Relaxed crystal structures

Na2SrGeSe4 (I-42m), relaxed in r2SCAN+rVV10:
{"group": "I-42m", "cell": {"a": 7.479, "c": 7.711}, "sites": [["Na", "4d", 0, 0.5, 0.25], ["Sr", "2a", 0, 0, 0], ["Ge", "2b", 0, 0, 0.5], ["Se", "8i", 0.1844, 0.1844, 0.3271]]}

GeSe (Pnma), relaxed in r2SCAN+rVV10:
{"group": "Pnma", "cell": {"a": 10.953, "b": 3.799, "c": 4.55}, "sites": [["Ge", "4c", 0.124, 0.25, 0.1137], ["Se", "4c", 0.8517, 0.25, 0.5129]]}

SrGe2 (Pnma), relaxed in r2SCAN+rVV10:
{"group": "Pnma", "cell": {"a": 8.698, "b": 6.551, "c": 11.183}, "sites": [["Sr", "4c", 0.0145, 0.25, 0.6963], ["Sr", "4c", 0.8472, 0.25, 0.0932], ["Ge", "4c", 0.4378, 0.25, 0.0896], ["Ge", "4c", 0.1981, 0.25, 0.9536], ["Ge", "8d", 0.1959, 0.0566, 0.1494]]}

Na2Se2 (P63/mmc), relaxed in r2SCAN+rVV10:
{"group": "P6_3/mmc", "cell": {"a": 4.617, "c": 10.646}, "sites": [["Na", "2a", 0, 0, 0], ["Na", "2c", "1/3", "2/3", 0.25], ["Se", "4f", "1/3", "2/3", 0.6352]]}

NaGe (C2/c), relaxed in r2SCAN+rVV10:
{"group": "C2/c", "cell": {"a": 12.013, "b": 6.41, "c": 11.089, "beta": 116.73}, "sites": [["Na", "8f", 0.3588, 0.6746, 0.3568], ["Na", "8f", 0.6371, 0.9147, 0.4487], ["Ge", "8f", 0.4286, 0.1857, 0.3129], ["Ge", "8f", 0.599, 0.4568, 0.3629]]}

GeSe (Pnma), relaxed in r2SCAN+rVV10:
{"group": "Pnma", "cell": {"a": 8.361, "b": 3.8, "c": 5.912}, "sites": [["Ge", "4c", 0.3686, 0.25, 0.9662], ["Se", "4c", 0.3301, 0.25, 0.3888]]}
